Relaxed surfaces of SiCe6O12 (R-3)

Miller indices refer to the conventional cell with roughly a = 9.9 Å, c = 9.4 Å. A slab's termination, or an adsorbate's site, needn't be the most stable one. Unless it was free, the lattice is the bulk crystal's, which may come from another functional.

A (21-31) slab (18 Ce, 36 O and 3 Si atoms, net moment 12 μB), relaxed in r2SCAN:
57
Lattice="6.5558 0 0 2.9853 13.4123 0 0 0 24.276" pbc="T T F"
O 6.495 7.762 8.134
O 3.249 9.596 8.141
O 6.362 11.736 8.19
O 3.062 5.978 8.371
O 0.544 0.596 8.746
Ce 7.543 9.696 8.764
Ce 4.664 0.149 8.91
O 2.902 1.628 8.86
Ce 4.319 7.775 9.022
Ce 4.291 11.475 8.989
Ce 3.95 3.926 9.09
O 1.405 3.57 9.322
Ce 7.597 6.125 9.26
Si 1.362 1.879 9.415
O 5.352 2.327 9.65
O 5.459 5.735 9.778
O 8.606 11.52 9.751
O 5.466 9.629 9.934
O 8.264 8.176 10.409
O 4.264 0.07 11.127
O 1.223 1.699 11.077
O 3.944 4.046 11.323
O 4.257 11.67 11.349
O 1.433 5.981 11.638
O 3.802 7.456 11.659
Ce 5.269 2.043 11.868
Ce 8.608 11.657 12.02
Ce 5.401 5.867 12.097
Si 1.99 7.711 12.138
Ce 5.135 9.556 12.179
Ce 1.928 3.766 12.256
Ce 5.267 13.38 12.408
O 6.734 7.967 12.617
O 2.547 9.441 12.638
O 6.279 3.752 12.927
O 6.592 11.377 12.953
O 3.287 1.94 13.149
O 6.327 0.311 13.199
O 2.272 7.246 13.867
O 5.07 5.794 14.342
O 1.93 3.902 14.525
O 5.077 9.688 14.498
O 5.184 13.096 14.626
Si 6.189 0.131 14.861
Ce 2.939 9.297 15.016
O 9.131 11.853 14.954
Ce 6.586 11.497 15.186
Ce 6.246 3.948 15.287
Ce 6.217 7.648 15.254
O 4.649 0.382 15.417
Ce 2.887 1.861 15.366
O 0.451 1.415 15.53
Ce 2.993 5.726 15.512
O 7.474 9.445 15.905
O 4.174 3.687 16.086
O 7.287 5.827 16.135
O 4.041 7.66 16.142

A (21-31) slab with H2O added as an adsorbate (18 Ce, 2 H, 37 O and 3 Si atoms, net moment 12 μB), relaxed in r2SCAN with the first 37 atoms held:
60
Lattice="6.5558 0 0 2.9853 13.4123 0 0 0 24.276" pbc="T T F"
O 6.495 7.762 6.884
O 3.249 9.596 6.891
O 6.362 11.736 6.94
O 3.062 5.978 7.121
O 0.544 0.596 7.496
Ce 7.543 9.696 7.514
O 2.902 1.628 7.61
Ce 4.664 0.149 7.66
Ce 4.291 11.475 7.739
Ce 3.95 3.926 7.84
Ce 4.319 7.775 7.772
Ce 7.597 6.125 8.01
O 1.405 3.57 8.072
Si 1.362 1.879 8.165
O 5.352 2.327 8.4
O 5.459 5.735 8.528
O 8.606 11.52 8.501
O 5.466 9.629 8.684
O 8.264 8.176 9.159
O 1.223 1.699 9.827
O 4.264 0.07 9.877
O 3.944 4.046 10.073
O 4.257 11.67 10.099
O 1.433 5.981 10.388
O 3.802 7.456 10.409
Ce 5.269 2.043 10.618
Ce 5.401 5.867 10.847
Ce 8.608 11.657 10.77
Si 1.99 7.711 10.888
Ce 5.135 9.556 10.929
Ce 1.928 3.766 11.006
Ce 5.267 13.38 11.158
O 6.734 7.967 11.367
O 2.547 9.441 11.388
O 6.279 3.752 11.677
O 6.592 11.377 11.703
O 3.287 1.94 11.899
O 6.288 0.285 11.999
O 2.268 7.246 12.626
O 5.081 5.795 13.09
O 5.088 9.634 13.196
O 1.935 3.911 13.268
O 5.181 13.137 13.348
Si 6.166 0.195 13.666
Ce 2.978 9.265 13.821
O 2.677 11.953 13.945
Ce 6.25 3.958 14.041
Ce 6.253 7.645 13.978
Ce 6.498 11.479 13.995
Ce 2.881 1.875 14.114
O 4.621 0.41 14.192
O 0.432 1.482 14.303
Ce 3.005 5.718 14.263
O 7.487 9.453 14.642
O 4.173 3.697 14.84
O 7.304 5.828 14.892
O 4.06 7.64 14.903
H 3.671 11.651 14.972
O 4.415 11.2 15.559
H 4.146 11.245 16.478
